Relaxed point defects in Be4Se3Te (P3m1)

Each is one defect in a periodic cell, named by the atoms that it adds and removes. Nearby atoms may have rearranged, and its site needn't be the most stable one. Unless it was free, the lattice is the bulk crystal's, which may come from another functional.

One interstitial H atom (Be56HSe42Te14, charge +1), loosely relaxed in r2SCAN+rVV10:
113
Lattice="-7.4442 -6.4469 0 -9.3053 3.2234 0 -1.8611 3.2234 -24.5299" pbc="T T T"
Be -9.367 -1.171 -24.505
Be -13.067 -1.094 -24.521
Be -14.927 2.122 -24.511
Be -3.757 2.123 -24.522
Be -11.27 2.164 -24.494
Be -7.275 2.249 -24.48
Be -9.359 5.364 -24.508
H -8.464 1.431 -24.118
Se -13.034 -1.078 -22.313
Se -9.319 -1.084 -22.307
Se -14.895 2.137 -22.307
Se -11.174 2.145 -22.3
Se -3.725 2.138 -22.313
Se -7.418 2.158 -22.251
Se -9.317 5.37 -22.303
Be -11.181 -2.155 -21.559
Be -7.45 -2.148 -21.56
Be -13.035 1.071 -21.56
Be -11.17 4.305 -21.557
Be -7.449 4.351 -21.551
Be -5.543 1.05 -21.548
Be -9.325 1.065 -21.544
Se -11.177 -2.152 -19.339
Se -7.452 -2.15 -19.339
Se -13.036 1.072 -19.34
Se -9.315 1.072 -19.336
Se -5.588 1.071 -19.333
Se -11.175 4.297 -19.338
Se -7.454 4.3 -19.336
Be -16.763 -1.081 -18.599
Be -13.035 -1.082 -18.599
Be -9.316 -1.089 -18.6
Be -5.593 -1.088 -18.599
Be -11.181 2.142 -18.599
Be -7.453 2.141 -18.601
Be -3.729 2.141 -18.598
Se -16.753 -1.08 -16.375
Se -13.031 -1.08 -16.375
Se -9.309 -1.081 -16.375
Se -5.587 -1.081 -16.374
Se -11.17 2.144 -16.374
Se -7.449 2.144 -16.377
Se -3.725 2.144 -16.373
Be -14.89 -2.147 -15.645
Be -11.168 -2.146 -15.645
Be -7.445 -2.147 -15.645
Be -13.028 1.076 -15.645
Be -9.307 1.075 -15.645
Be -5.584 1.077 -15.646
Be -11.167 4.3 -15.644
Se -14.892 -2.147 -13.411
Se -11.17 -2.148 -13.411
Se -7.448 -2.147 -13.411
Se -13.032 1.076 -13.411
Se -9.308 1.076 -13.411
Se -5.587 1.076 -13.412
Se -1.865 1.077 -13.41
Be -16.755 -1.08 -12.69
Be -13.032 -1.081 -12.689
Be -9.311 -1.081 -12.691
Be -5.589 -1.08 -12.69
Be -11.172 2.143 -12.691
Be -7.449 2.144 -12.69
Be -3.728 2.143 -12.69
Se -7.444 -4.301 -10.446
Se -13.026 -1.079 -10.446
Se -9.304 -1.077 -10.447
Se -5.583 -1.078 -10.446
Se -11.165 2.147 -10.448
Se -7.444 2.146 -10.447
Se -3.72 2.146 -10.446
Be -14.887 -2.144 -9.731
Be -11.161 -2.144 -9.731
Be -7.442 -2.145 -9.732
Be -13.023 1.078 -9.735
Be -9.302 1.078 -9.732
Be -5.58 1.081 -9.734
Be -1.857 1.079 -9.729
Se -14.891 -2.146 -7.477
Se -11.164 -2.144 -7.475
Se -7.445 -2.146 -7.476
Se -13.025 1.076 -7.483
Se -9.304 1.075 -7.477
Se -5.583 1.082 -7.482
Se -1.86 1.078 -7.474
Be -11.168 -4.301 -6.784
Be -7.445 -4.3 -6.784
Be -13.031 -1.08 -6.787
Be -9.304 -1.079 -6.783
Be -5.581 -1.076 -6.807
Be -11.166 2.144 -6.786
Be -7.448 2.145 -6.782
Te -11.165 -4.301 -4.322
Te -7.439 -4.314 -4.3
Te -13.024 -1.08 -4.326
Te -9.305 -1.073 -4.296
Te -5.546 -1.059 -4.34
Te -11.156 2.146 -4.325
Te -7.447 2.149 -4.318
Be -7.392 -2.129 -3.511
Be -9.313 -5.376 -3.391
Be -14.874 -2.151 -3.38
Be -11.17 -2.153 -3.394
Be -3.706 -2.152 -3.41
Be -9.301 1.085 -3.379
Be -5.583 1.087 -3.406
Te -9.363 -5.4 -0.967
Te -14.923 -2.159 -0.954
Te -11.211 -2.172 -0.97
Te -7.607 -2.224 -0.972
Te -3.748 -2.189 -0.984
Te -9.34 1.068 -0.954
Te -5.647 1.081 -0.977

One interstitial H atom (Be56HSe42Te14, charge -1), loosely relaxed in r2SCAN+rVV10:
113
Lattice="-7.4442 -6.4469 0 -9.3053 3.2234 0 -1.8611 3.2234 -24.5299" pbc="T T T"
Se -13.023 -1.074 -22.31
Se -9.297 -1.079 -22.311
Se -14.882 2.149 -22.316
Se -11.163 2.15 -22.318
Se -7.431 2.149 -22.309
Se -3.714 2.145 -22.314
Se -9.298 5.37 -22.317
Be -11.159 -2.145 -21.591
Be -7.434 -2.145 -21.589
Be -13.021 1.082 -21.587
Be -9.298 1.081 -21.594
Be -5.572 1.079 -21.586
Be -11.157 4.303 -21.59
Be -7.437 4.304 -21.588
Se -9.303 1.08 -19.352
Se -11.164 -2.144 -19.35
Se -7.442 -2.144 -19.347
Se -13.023 1.081 -19.345
Se -5.58 1.082 -19.345
Se -11.163 4.304 -19.348
Se -7.443 4.304 -19.348
Be -16.749 -1.075 -18.613
Be -13.027 -1.076 -18.618
Be -9.305 -1.074 -18.618
Be -5.583 -1.075 -18.617
Be -11.164 2.15 -18.614
Be -7.445 2.15 -18.616
Be -3.72 2.149 -18.615
Se -16.742 -1.071 -16.381
Se -13.022 -1.074 -16.386
Se -9.301 -1.073 -16.385
Se -5.58 -1.074 -16.385
Se -11.16 2.15 -16.381
Se -7.44 2.152 -16.384
Se -3.719 2.154 -16.383
Be -13.021 1.081 -15.651
Be -5.578 1.083 -15.65
Be -11.16 4.308 -15.651
Be -14.88 -2.14 -15.642
Be -11.16 -2.138 -15.643
Be -7.439 -2.139 -15.642
Be -9.297 1.081 -15.644
Se -14.886 -2.139 -13.417
Se -11.163 -2.137 -13.418
Se -7.441 -2.139 -13.416
Se -13.023 1.083 -13.429
Se -9.305 1.086 -13.419
Se -5.581 1.084 -13.428
Se -1.86 1.082 -13.427
Be -16.751 -1.075 -12.671
Be -13.026 -1.07 -12.676
Be -9.305 -1.068 -12.666
Be -5.575 -1.07 -12.689
Be -11.168 2.152 -12.68
Be -7.443 2.153 -12.676
Be -3.723 2.151 -12.688
Se -7.436 -4.301 -10.455
Se -13.014 -1.069 -10.457
Se -5.567 -1.066 -10.473
Se -11.163 2.155 -10.464
Se -7.438 2.16 -10.463
Se -3.725 2.153 -10.472
Se -9.295 -1.057 -10.448
Be -7.429 -2.138 -9.759
Be -14.857 -2.147 -9.659
Be -11.148 -2.138 -9.728
Be -13.013 1.085 -9.719
Be -9.296 1.123 -9.657
Be -5.589 1.086 -9.723
Be -1.862 1.086 -9.733
Se -7.325 -2.095 -7.563
Se -11.21 -2.185 -7.511
Se -14.866 -2.144 -7.475
Se -12.995 1.085 -7.488
Se -9.313 1.109 -7.481
Se -5.631 1.058 -7.498
Se -1.954 1.059 -7.518
Be -11.257 -4.33 -6.821
Be -13.054 -1.096 -6.802
Be -5.533 -1.069 -6.772
Be -11.109 2.15 -6.814
Be -7.494 2.187 -6.843
Be -8.042 -3.913 -6.532
Be -9.251 -1.873 -6.511
H -9.156 -3.182 -5.976
Te -11.184 -4.307 -4.319
Te -12.998 -1.083 -4.321
Te -5.579 -1.089 -4.309
Te -11.147 2.157 -4.326
Te -7.426 2.151 -4.343
Te -7.405 -4.312 -4.229
Te -9.28 -1.054 -4.244
Be -9.305 -5.361 -3.384
Be -14.836 -2.167 -3.383
Be -11.144 -2.153 -3.378
Be -3.698 -2.147 -3.406
Be -9.283 1.118 -3.396
Be -5.585 1.072 -3.392
Be -7.431 -2.151 -3.334
Te -9.306 -5.371 -0.953
Te -14.885 -2.151 -0.952
Te -3.718 -2.147 -0.968
Te -9.306 1.09 -0.959
Te -5.577 1.073 -0.959
Te -11.164 -2.15 -0.948
Te -7.432 -2.147 -0.924
Be -11.167 -4.306 -0.008
Be -7.444 -4.309 -0.011
Be -13.029 -1.078 -0.015
Be -9.305 -1.071 -0.018
Be -5.571 -1.077 -0.005
Be -1.866 -1.078 -0.014
Be -7.44 2.14 -0.015
